Relaxed structures from a DFT study of HCl adsorbed on Ru(0001)

They can include metastable forms and reference structures, such as a clean host or a free molecule. Learned potentials proposed many of the starting structures, and made any amorphous part.

A slab (ClHRu64), relaxed in rev-vdW-DF2 with the first 32 atoms held:
66
Lattice="10.8425 0 0 -5.4212 9.3898 0 0 0 25" pbc="T T F"
Ru 0 1.565 6
Ru 2.711 1.565 6
Ru 5.421 1.565 6
Ru 8.132 1.565 6
Ru -1.355 3.912 6
Ru 1.355 3.912 6
Ru 4.066 3.912 6
Ru 6.777 3.912 6
Ru -2.711 6.26 6
Ru 0 6.26 6
Ru 2.711 6.26 6
Ru 5.421 6.26 6
Ru -4.066 8.607 6
Ru -1.355 8.607 6
Ru 1.355 8.607 6
Ru 4.066 8.607 6
Ru 1.355 0.783 8.138
Ru 4.066 0.783 8.138
Ru 6.777 0.783 8.138
Ru 9.487 0.783 8.138
Ru 0 3.13 8.138
Ru 2.711 3.13 8.138
Ru 5.421 3.13 8.138
Ru 8.132 3.13 8.138
Ru -1.355 5.477 8.138
Ru 1.355 5.477 8.138
Ru 4.066 5.477 8.138
Ru 6.777 5.477 8.138
Ru -2.711 7.825 8.138
Ru 0 7.825 8.138
Ru 2.711 7.825 8.138
Ru 5.421 7.825 8.138
Ru 0.01 1.556 10.263
Ru 2.712 1.557 10.264
Ru 5.433 1.558 10.264
Ru 8.136 1.562 10.267
Ru -1.347 3.904 10.279
Ru 1.354 3.913 10.274
Ru 4.073 3.915 10.265
Ru 6.79 3.913 10.271
Ru -2.712 6.261 10.263
Ru 0.012 6.257 10.279
Ru 2.724 6.256 10.263
Ru 5.429 6.252 10.273
Ru -4.056 8.604 10.273
Ru -1.35 8.596 10.271
Ru 1.36 8.605 10.267
Ru 4.072 8.604 10.27
Ru 1.326 0.761 12.328
Ru 4.07 0.778 12.34
Ru 6.811 0.763 12.324
Ru 9.487 0.783 12.33
Ru -0.009 3.11 12.346
Ru 2.721 3.124 12.338
Ru 5.428 3.128 12.34
Ru 8.138 3.122 12.329
Ru 1.368 5.495 12.346
Ru 4.07 5.514 12.328
Ru 6.789 5.482 12.327
Ru -2.709 7.812 12.327
Ru 0.01 7.824 12.329
Ru 2.711 7.825 12.33
Ru 5.423 7.824 12.332
Ru -1.363 5.482 12.352
H -0.006 4.698 13.417
Cl 4.064 2.35 14.258

A slab (ClHRu64), relaxed in rev-vdW-DF2 with the first 32 atoms held:
66
Lattice="10.8425 0 0 -5.4212 9.3898 0 0 0 25" pbc="T T F"
Ru 0 1.565 6
Ru 2.711 1.565 6
Ru 5.421 1.565 6
Ru 8.132 1.565 6
Ru -1.355 3.912 6
Ru 1.355 3.912 6
Ru 4.066 3.912 6
Ru 6.777 3.912 6
Ru -2.711 6.26 6
Ru 0 6.26 6
Ru 2.711 6.26 6
Ru 5.421 6.26 6
Ru -4.066 8.607 6
Ru -1.355 8.607 6
Ru 1.355 8.607 6
Ru 4.066 8.607 6
Ru 1.355 0.783 8.138
Ru 4.066 0.783 8.138
Ru 6.777 0.783 8.138
Ru 9.487 0.783 8.138
Ru 0 3.13 8.138
Ru 2.711 3.13 8.138
Ru 5.421 3.13 8.138
Ru 8.132 3.13 8.138
Ru -1.355 5.477 8.138
Ru 1.355 5.477 8.138
Ru 4.066 5.477 8.138
Ru 6.777 5.477 8.138
Ru -2.711 7.825 8.138
Ru 0 7.825 8.138
Ru 2.711 7.825 8.138
Ru 5.421 7.825 8.138
Ru 0.009 1.56 10.262
Ru 2.718 1.559 10.275
Ru 5.427 1.562 10.265
Ru 8.14 1.559 10.269
Ru -1.346 3.907 10.272
Ru 1.36 3.909 10.271
Ru 4.075 3.909 10.275
Ru 6.781 3.908 10.269
Ru -2.705 6.256 10.265
Ru 0.009 6.255 10.272
Ru 2.719 6.255 10.262
Ru 5.427 6.254 10.273
Ru -4.058 8.605 10.273
Ru -1.349 8.606 10.269
Ru 1.364 8.603 10.269
Ru 4.071 8.604 10.267
Ru 1.348 0.757 12.328
Ru 4.083 0.761 12.328
Ru 6.775 0.783 12.334
Ru 9.497 0.785 12.334
Ru -0.023 3.133 12.326
Ru 5.448 3.126 12.328
Ru 8.136 3.125 12.333
Ru -1.346 5.472 12.333
Ru 1.342 5.496 12.326
Ru 4.084 5.497 12.328
Ru 6.777 5.474 12.332
Ru -2.707 7.826 12.332
Ru 0.006 7.824 12.333
Ru 2.714 7.815 12.334
Ru 5.421 7.825 12.332
Ru 2.72 3.124 12.375
Cl 2.673 3.15 14.951
H 1.547 3.809 15.062

A slab (ClHRu64), relaxed in rev-vdW-DF2 with the first 32 atoms held:
66
Lattice="10.8425 0 0 -5.4212 9.3898 0 0 0 25" pbc="T T F"
Ru 0 1.565 6
Ru 2.711 1.565 6
Ru 5.421 1.565 6
Ru 8.132 1.565 6
Ru -1.355 3.912 6
Ru 1.355 3.912 6
Ru 4.066 3.912 6
Ru 6.777 3.912 6
Ru -2.711 6.26 6
Ru 0 6.26 6
Ru 2.711 6.26 6
Ru 5.421 6.26 6
Ru -4.066 8.607 6
Ru -1.355 8.607 6
Ru 1.355 8.607 6
Ru 4.066 8.607 6
Ru 1.355 0.783 8.138
Ru 4.066 0.783 8.138
Ru 6.777 0.783 8.138
Ru 9.487 0.783 8.138
Ru 0 3.13 8.138
Ru 2.711 3.13 8.138
Ru 5.421 3.13 8.138
Ru 8.132 3.13 8.138
Ru -1.355 5.477 8.138
Ru 1.355 5.477 8.138
Ru 4.066 5.477 8.138
Ru 6.777 5.477 8.138
Ru -2.711 7.825 8.138
Ru 0 7.825 8.138
Ru 2.711 7.825 8.138
Ru 5.421 7.825 8.138
Ru 4.073 3.91 10.244
Ru 0.005 1.555 10.261
Ru 2.711 1.56 10.27
Ru 5.432 1.562 10.272
Ru 8.142 1.561 10.266
Ru -1.347 3.907 10.277
Ru 1.359 3.904 10.275
Ru 6.786 3.906 10.271
Ru -2.709 6.257 10.258
Ru 0.008 6.255 10.275
Ru 2.724 6.264 10.268
Ru 5.426 6.261 10.277
Ru -4.06 8.604 10.277
Ru -1.348 8.603 10.267
Ru 1.364 8.603 10.272
Ru 4.072 8.606 10.269
Ru 4.067 0.743 12.317
Ru 1.351 0.777 12.328
Ru 6.788 0.773 12.324
Ru 9.487 0.783 12.336
Ru -0.008 3.107 12.346
Ru 2.719 3.12 12.347
Ru 8.136 3.12 12.327
Ru 1.343 5.502 12.335
Ru 6.815 5.492 12.319
Ru -2.703 7.822 12.327
Ru 0.006 7.838 12.331
Ru 2.709 7.836 12.329
Ru 5.429 7.835 12.331
Ru 5.433 3.126 12.352
Ru -1.367 5.481 12.352
Ru 4.067 5.48 12.35
H -0.011 4.702 13.418
Cl 4.078 3.91 14.26

A slab (ClHRu64), relaxed in rev-vdW-DF2 with the first 32 atoms held:
66
Lattice="10.8425 0 0 -5.4212 9.3898 0 0 0 25" pbc="T T F"
Ru 0 1.565 6
Ru 2.711 1.565 6
Ru 5.421 1.565 6
Ru 8.132 1.565 6
Ru -1.355 3.912 6
Ru 1.355 3.912 6
Ru 4.066 3.912 6
Ru 6.777 3.912 6
Ru -2.711 6.26 6
Ru 0 6.26 6
Ru 2.711 6.26 6
Ru 5.421 6.26 6
Ru -4.066 8.607 6
Ru -1.355 8.607 6
Ru 1.355 8.607 6
Ru 4.066 8.607 6
Ru 1.355 0.783 8.138
Ru 4.066 0.783 8.138
Ru 6.777 0.783 8.138
Ru 9.487 0.783 8.138
Ru 0 3.13 8.138
Ru 2.711 3.13 8.138
Ru 5.421 3.13 8.138
Ru 8.132 3.13 8.138
Ru -1.355 5.477 8.138
Ru 1.355 5.477 8.138
Ru 4.066 5.477 8.138
Ru 6.777 5.477 8.138
Ru -2.711 7.825 8.138
Ru 0 7.825 8.138
Ru 2.711 7.825 8.138
Ru 5.421 7.825 8.138
Ru 0.007 1.561 10.271
Ru 2.718 1.561 10.267
Ru 5.428 1.561 10.27
Ru 8.138 1.561 10.267
Ru -1.348 3.908 10.269
Ru 1.362 3.908 10.269
Ru 4.073 3.909 10.27
Ru 6.784 3.909 10.27
Ru -2.704 6.256 10.269
Ru 0.007 6.256 10.269
Ru 2.718 6.256 10.269
Ru 5.428 6.255 10.267
Ru -4.059 8.604 10.271
Ru -1.349 8.603 10.269
Ru 1.362 8.603 10.269
Ru 4.073 8.604 10.271
Ru 1.361 0.783 12.335
Ru 4.068 0.78 12.332
Ru 6.78 0.78 12.332
Ru 9.487 0.783 12.335
Ru 0.003 3.13 12.333
Ru 2.713 3.128 12.332
Ru 5.424 3.128 12.333
Ru 8.135 3.128 12.332
Ru -1.353 5.476 12.332
Ru 1.358 5.476 12.332
Ru 4.069 5.476 12.332
Ru 6.78 5.476 12.332
Ru -2.706 7.822 12.333
Ru 0.003 7.823 12.332
Ru 2.712 7.822 12.333
Ru 5.424 7.819 12.335
H -5.393 9.376 14.446
Cl -5.359 9.353 15.778

A slab (ClHRu64), relaxed in rev-vdW-DF2 with the first 32 atoms held:
66
Lattice="10.8425 0 0 -5.4212 9.3898 0 0 0 25" pbc="T T F"
Ru 0 1.565 6
Ru 2.711 1.565 6
Ru 5.421 1.565 6
Ru 8.132 1.565 6
Ru -1.355 3.912 6
Ru 1.355 3.912 6
Ru 4.066 3.912 6
Ru 6.777 3.912 6
Ru -2.711 6.26 6
Ru 0 6.26 6
Ru 2.711 6.26 6
Ru 5.421 6.26 6
Ru -4.066 8.607 6
Ru -1.355 8.607 6
Ru 1.355 8.607 6
Ru 4.066 8.607 6
Ru 1.355 0.783 8.138
Ru 4.066 0.783 8.138
Ru 6.777 0.783 8.138
Ru 9.487 0.783 8.138
Ru 0 3.13 8.138
Ru 2.711 3.13 8.138
Ru 5.421 3.13 8.138
Ru 8.132 3.13 8.138
Ru -1.355 5.477 8.138
Ru 1.355 5.477 8.138
Ru 4.066 5.477 8.138
Ru 6.777 5.477 8.138
Ru -2.711 7.825 8.138
Ru 0 7.825 8.138
Ru 2.711 7.825 8.138
Ru 5.421 7.825 8.138
Ru 0.006 1.559 10.27
Ru 2.718 1.559 10.265
Ru 5.43 1.56 10.27
Ru 8.139 1.56 10.265
Ru -1.35 3.91 10.268
Ru 1.363 3.911 10.271
Ru 4.072 3.912 10.271
Ru 6.785 3.91 10.269
Ru -2.703 6.254 10.269
Ru 0.008 6.257 10.262
Ru 2.718 6.254 10.271
Ru 5.428 6.257 10.263
Ru -4.062 8.603 10.271
Ru -1.347 8.602 10.272
Ru 1.361 8.605 10.275
Ru 4.073 8.605 10.275
Ru 1.357 0.778 12.332
Ru 4.072 0.778 12.332
Ru 6.77 0.803 12.328
Ru 9.502 0.804 12.329
Ru 0.001 3.13 12.332
Ru 2.714 3.135 12.333
Ru 5.426 3.131 12.333
Ru 8.135 3.122 12.334
Ru 1.349 5.449 12.327
Ru 4.078 5.45 12.326
Ru -1.345 5.48 12.334
Ru 6.773 5.479 12.334
Ru -2.708 7.819 12.333
Ru -0.021 7.824 12.327
Ru 5.449 7.825 12.327
Ru 2.714 7.83 12.375
Cl 2.721 7.769 14.95
H 2.718 6.463 15.051
